Relaxed structures: I41/amd TbPO4(100) on I41/amd ZrSiO4(100)

1 cell of TbPO4(100) on 1 of ZrSiO4(100), with [001] along [001]; the film is strained by −0.8% and −4.0% in the plane and +1.0% along its normal. The learned potential PET-MAD placed the film on the substrate, for up to three pairs of terminations. DFT then relaxed up to 6 Å on each side of the interface, with the rest of the substrate held and the rest of the film rigid, and the same atoms of each slab alone.

The interface (96 O, 12 P, 12 Si, 12 Tb and 12 Zr atoms), relaxed in r2SCAN+rVV10:
144
Lattice="5.9897 0 0 0 6.6055 0 0 0 53.76" pbc="T T F"
O 4.749 3.301 7.072
O 5.731 6.604 7.071
O 3.387 1.187 8.117
O 1.107 2.111 8.115
Si 5.958 3.301 8.13
O 1.106 4.492 8.114
O 3.385 5.413 8.114
Si 4.524 6.603 8.13
Zr 3.065 3.301 8.292
Zr 1.425 6.603 8.291
O 4.981 3.302 9.479
O 5.503 6.604 9.478
O 2.592 3.302 10.328
O 1.899 6.604 10.329
Zr 5.971 0 11.542
O 4.055 1.22 11.549
O 0.436 2.082 11.549
Si 1.505 3.302 11.545
Zr 4.512 3.303 11.542
O 0.436 4.522 11.55
O 4.056 5.385 11.55
Si 2.987 6.604 11.545
O 1.922 0 12.764
O 2.571 3.303 12.764
O 5.565 0 13.63
O 4.917 3.303 13.63
Zr 1.497 0 14.848
Si 4.492 0 14.848
O 3.419 1.218 14.848
O 1.073 2.085 14.848
Si 0 3.303 14.848
Zr 2.995 3.303 14.848
O 1.073 4.521 14.848
O 3.419 5.387 14.848
O 5.565 0 16.066
O 4.917 3.303 16.066
O 1.922 0 16.933
O 2.571 3.303 16.933
Zr 0 0 18.151
Si 2.995 0 18.151
O 4.068 1.218 18.151
O 0.424 2.085 18.151
Si 1.497 3.303 18.151
Zr 4.492 3.303 18.151
O 0.424 4.521 18.151
O 4.068 5.387 18.151
O 1.922 0 19.369
O 2.571 3.303 19.369
O 5.565 0 20.236
O 4.917 3.303 20.236
O 1.068 2.083 21.45
Zr 2.993 3.302 21.448
O 1.068 4.521 21.45
O 3.424 5.385 21.45
Zr 1.499 6.605 21.448
O 3.424 1.218 21.45
Si 5.988 3.302 21.454
Si 4.494 6.605 21.454
O 4.917 3.301 22.678
O 5.565 6.604 22.678
O 2.564 3.301 23.517
O 1.928 6.603 23.517
O 4.07 1.212 24.76
O 0.422 2.085 24.76
Si 1.508 3.3 24.753
Zr 4.495 3.3 24.751
O 0.422 4.515 24.76
O 4.07 5.388 24.76
Si 2.983 6.603 24.753
Zr 5.987 6.603 24.751
O 2.606 3.299 25.939
O 1.886 6.603 25.939
O 5.032 3.298 26.912
O 5.449 6.601 26.912
O 3.559 1.176 28.139
O 0.933 2.115 28.138
P 5.957 3.297 28.138
O 0.933 4.479 28.139
O 3.559 5.418 28.138
P 4.524 6.6 28.138
Tb 2.974 3.297 28.151
Tb 1.517 6.6 28.151
O 5.027 3.296 29.353
O 5.454 6.599 29.353
O 2.456 3.292 30.416
O 2.035 6.595 30.416
O 3.936 1.17 31.628
O 0.555 2.11 31.627
P 1.527 3.292 31.629
Tb 4.512 3.292 31.624
O 0.554 4.473 31.626
O 3.937 5.413 31.625
P 2.964 6.594 31.629
Tb 5.969 6.594 31.624
O 2.448 3.293 32.849
O 2.043 6.592 32.849
O 5.037 3.292 33.892
O 5.444 6.594 33.891
O 3.55 1.173 35.107
O 0.941 2.107 35.107
Tb 2.979 3.292 35.108
P 5.963 3.292 35.108
O 0.94 4.477 35.108
O 3.55 5.41 35.108
Tb 1.513 6.594 35.107
P 4.519 6.595 35.108
O 5.038 3.289 36.324
O 5.443 6.596 36.324
O 2.449 3.291 37.366
O 2.042 6.594 37.366
O 3.935 1.174 38.583
O 0.556 2.107 38.583
P 1.524 3.292 38.582
Tb 4.508 3.292 38.582
O 0.555 4.476 38.582
O 3.936 5.41 38.582
P 2.968 6.594 38.582
Tb 5.973 6.595 38.582
O 2.448 3.293 39.798
O 2.043 6.592 39.798
O 5.037 3.292 40.841
O 5.444 6.594 40.841
O 3.551 1.173 42.052
O 0.94 2.108 42.054
Tb 2.963 3.292 42.061
P 5.959 3.291 42.058
O 0.938 4.476 42.057
O 3.552 5.411 42.057
Tb 1.527 6.595 42.062
P 4.521 6.595 42.056
O 5.017 3.288 43.266
O 5.462 6.598 43.266
O 2.372 3.29 44.295
O 2.119 6.597 44.295
Tb 4.428 3.292 45.459
Tb 0.061 6.595 45.457
O 3.996 1.153 45.614
O 0.493 2.128 45.612
P 1.513 3.292 45.594
O 0.493 4.455 45.607
O 3.998 5.432 45.607
P 2.976 6.594 45.596
O 2.505 3.294 46.72
O 1.983 6.591 46.722

The strained slab of I41/amd TbPO4(100) alone (48 O, 12 P and 12 Tb atoms), relaxed in r2SCAN+rVV10:
72
Lattice="5.9897 0 0 0 6.6055 0 0 0 33.6" pbc="T T F"
O 4.976 3.286 6.901
O 5.504 6.59 6.901
O 3.495 1.146 8.015
O 0.995 2.124 8.015
P 5.964 3.286 8.03
O 0.994 4.449 8.014
O 3.495 5.427 8.014
P 4.515 6.589 8.03
Tb 3.046 3.287 8.169
Tb 1.444 6.589 8.169
O 5.114 3.287 9.335
O 5.366 6.589 9.335
O 2.472 3.286 10.371
O 2.018 6.589 10.37
O 3.923 1.168 11.581
O 0.567 2.101 11.581
P 1.534 3.287 11.584
Tb 4.529 3.286 11.579
O 0.567 4.471 11.58
O 3.924 5.404 11.58
P 2.956 6.588 11.584
Tb 5.951 6.589 11.579
O 2.448 3.288 12.804
O 2.042 6.587 12.804
O 5.037 3.286 13.846
O 5.443 6.588 13.846
O 3.55 1.168 15.062
O 0.941 2.101 15.062
Tb 2.978 3.286 15.062
P 5.962 3.286 15.062
O 0.94 4.472 15.063
O 3.55 5.404 15.063
Tb 1.513 6.589 15.062
P 4.519 6.589 15.062
O 5.037 3.284 16.278
O 5.443 6.59 16.278
O 2.449 3.285 17.321
O 2.042 6.589 17.321
O 3.935 1.169 18.538
O 0.555 2.102 18.537
P 1.524 3.286 18.537
Tb 4.507 3.286 18.537
O 0.555 4.471 18.537
O 3.936 5.404 18.536
P 2.967 6.589 18.537
Tb 5.973 6.589 18.537
O 2.448 3.288 19.753
O 2.042 6.587 19.753
O 5.037 3.286 20.796
O 5.443 6.588 20.795
O 3.551 1.167 22.007
O 0.939 2.103 22.008
Tb 2.963 3.287 22.016
P 5.959 3.286 22.012
O 0.937 4.47 22.012
O 3.552 5.406 22.012
Tb 1.527 6.589 22.016
P 4.521 6.589 22.011
O 5.017 3.282 23.221
O 5.462 6.593 23.221
O 2.372 3.284 24.25
O 2.119 6.591 24.249
Tb 4.427 3.286 25.414
Tb 0.061 6.589 25.412
P 1.513 3.286 25.548
O 3.996 1.147 25.568
O 0.492 2.123 25.566
O 0.492 4.449 25.562
O 3.998 5.426 25.562
P 2.975 6.589 25.55
O 2.504 3.288 26.675
O 1.983 6.586 26.677
